Relaxed crystal structures

Cd3Te2Se (Imm2), relaxed in r2SCAN+rVV10:
{"group": "Imm2", "cell": {"a": 4.515, "b": 13.54, "c": 6.363}, "sites": [["Cd", "2b", 0, 0.5, 0.275], ["Cd", "4d", 0, 0.1585, 0.2437], ["Te", "4d", 0, 0.3347, 0.006], ["Se", "2a", 0, 0, 0.0006]]}
